Relaxed structures from a DFT study of these cases:
- Al in place of one Pd atom in the top plane of the Pd(111) surface
- Al in place of one Pd atom 2.3 Å below the Pd(111) surface
- Al in place of one Pd atom 4.5 Å below the Pd(111) surface

They can include metastable forms, forms that only their symmetry keeps from distorting, and reference structures, such as a clean host or a free molecule. Many lattices were held, and may come from another functional. Learned potentials proposed many of the starting structures, and made any amorphous part.

A slab (1 Al and 53 Pd atoms), relaxed in rev-vdW-DF2 with the first 18 atoms held:
54
Lattice="8.2915 0 0 -4.1457 7.1806 0 0 0 24.8" pbc="T T F"
Pd 0 1.596 5.5
Pd 2.764 1.596 5.5
Pd 5.528 1.596 5.5
Pd -1.382 3.989 5.5
Pd 1.382 3.989 5.5
Pd 4.146 3.989 5.5
Pd -2.764 6.383 5.5
Pd 0 6.383 5.5
Pd 2.764 6.383 5.5
Pd 1.382 0.798 7.757
Pd 4.146 0.798 7.757
Pd 6.91 0.798 7.757
Pd 0 3.191 7.757
Pd 2.764 3.191 7.757
Pd 5.528 3.191 7.757
Pd -1.382 5.585 7.757
Pd 1.382 5.585 7.757
Pd 4.146 5.585 7.757
Pd 0 0 10.006
Pd 2.763 0.001 10.004
Pd 5.528 0.001 10.004
Pd 1.382 2.393 10.004
Pd 4.145 2.394 10.009
Pd 6.909 2.393 10.004
Pd -2.765 4.787 10.004
Pd 0 4.787 9.987
Pd 2.764 4.788 10.004
Pd -1.377 3.992 12.246
Pd 1.378 3.992 12.247
Pd 0 6.378 12.246
Pd 0 1.598 12.26
Pd 2.764 1.597 12.264
Pd 5.527 1.596 12.264
Pd 4.146 3.99 12.264
Pd -2.763 6.383 12.26
Pd 2.763 6.383 12.26
Pd 1.379 0.798 14.508
Pd 4.145 0.8 14.518
Pd 6.912 0.798 14.508
Pd 0 3.192 14.517
Pd 2.765 3.192 14.519
Pd 5.527 3.192 14.518
Pd -1.383 5.586 14.517
Pd 1.382 5.586 14.517
Pd 4.145 5.589 14.508
Al 4.147 2.395 16.57
Pd 0 0.002 16.748
Pd 2.784 0.044 16.78
Pd 5.506 0.044 16.78
Pd 1.428 2.393 16.78
Pd 6.862 2.392 16.78
Pd 5.501 4.749 16.78
Pd -0.001 4.789 16.767
Pd 2.789 4.751 16.78

A slab (1 Al and 53 Pd atoms), relaxed in rev-vdW-DF2 with the first 18 atoms held:
54
Lattice="8.2915 0 0 -4.1457 7.1806 0 0 0 24.8" pbc="T T F"
Pd 0 1.596 5.5
Pd 2.764 1.596 5.5
Pd 5.528 1.596 5.5
Pd -1.382 3.989 5.5
Pd 1.382 3.989 5.5
Pd 4.146 3.989 5.5
Pd -2.764 6.383 5.5
Pd 0 6.383 5.5
Pd 2.764 6.383 5.5
Pd 1.382 0.798 7.757
Pd 4.146 0.798 7.757
Pd 6.91 0.798 7.757
Pd 0 3.191 7.757
Pd 2.764 3.191 7.757
Pd 5.528 3.191 7.757
Pd -1.382 5.585 7.757
Pd 1.382 5.585 7.757
Pd 4.146 5.585 7.757
Pd 0 0.003 9.997
Pd 2.766 0.002 10.011
Pd 5.525 0.002 10.011
Pd -1.382 2.394 10.005
Pd 1.381 2.394 10.005
Pd 4.145 2.39 10.011
Pd -2.762 4.786 9.996
Pd 0 4.787 10.005
Pd 2.761 4.786 9.997
Pd 4.146 3.992 12.241
Pd -2.766 6.382 12.241
Pd 2.766 6.382 12.241
Pd 0 1.595 12.261
Pd 2.784 1.584 12.284
Pd 5.507 1.584 12.284
Pd -1.383 3.99 12.261
Pd 1.383 3.99 12.261
Pd 0 6.407 12.284
Pd 1.418 0.797 14.492
Pd 6.875 0.797 14.492
Pd 0.001 3.191 14.506
Pd 2.783 3.161 14.492
Pd 5.51 3.161 14.492
Pd -1.365 5.616 14.492
Pd 1.365 5.616 14.492
Pd 4.146 5.585 14.468
Al 4.147 0.798 14.564
Pd 0.002 0 16.723
Pd 2.787 0.012 16.726
Pd 5.508 0.012 16.727
Pd 4.147 2.369 16.727
Pd -2.762 4.787 16.723
Pd 2.765 4.787 16.723
Pd -1.377 2.395 16.764
Pd 1.381 2.395 16.763
Pd 0.002 4.784 16.764

A slab (1 Al and 53 Pd atoms), relaxed in rev-vdW-DF2 with the first 18 atoms held:
54
Lattice="8.2915 0 0 -4.1457 7.1806 0 0 0 24.8" pbc="T T F"
Pd 0 1.596 5.5
Pd 2.764 1.596 5.5
Pd 5.528 1.596 5.5
Pd -1.382 3.989 5.5
Pd 1.382 3.989 5.5
Pd 4.146 3.989 5.5
Pd -2.764 6.383 5.5
Pd 0 6.383 5.5
Pd 2.764 6.383 5.5
Pd 1.382 0.798 7.757
Pd 4.146 0.798 7.757
Pd 6.91 0.798 7.757
Pd 0 3.191 7.757
Pd 2.764 3.191 7.757
Pd 5.528 3.191 7.757
Pd -1.382 5.585 7.757
Pd 1.382 5.585 7.757
Pd 4.146 5.585 7.757
Pd 1.383 2.394 10.009
Pd 4.146 2.394 9.993
Pd 6.908 2.394 10.009
Pd -2.764 4.787 9.993
Pd 0 4.807 10.026
Pd 2.764 4.787 9.993
Pd -1.365 7.171 10.026
Pd 1.364 7.17 10.026
Pd 4.145 7.179 10.009
Pd 2.778 1.568 12.245
Pd 5.512 1.568 12.245
Pd -1.366 4.016 12.245
Pd 1.365 4.016 12.246
Pd 4.145 3.989 12.232
Pd -2.733 6.384 12.245
Pd 2.732 6.384 12.245
Pd -0.001 1.595 12.255
Al -0.001 6.383 12.253
Pd 1.377 0.8 14.496
Pd 4.145 0.78 14.455
Pd 6.913 0.8 14.496
Pd -0.001 3.187 14.496
Pd 2.763 3.191 14.477
Pd 5.527 3.191 14.476
Pd -1.367 5.594 14.455
Pd 1.365 5.594 14.455
Pd 4.145 5.585 14.477
Pd 4.145 2.401 16.745
Pd 0 4.791 16.731
Pd 2.769 4.783 16.745
Pd 5.521 4.783 16.745
Pd -1.379 7.178 16.731
Pd 1.378 7.179 16.731
Pd 1.384 2.395 16.754
Pd 6.906 2.395 16.754
Pd 4.145 7.177 16.754
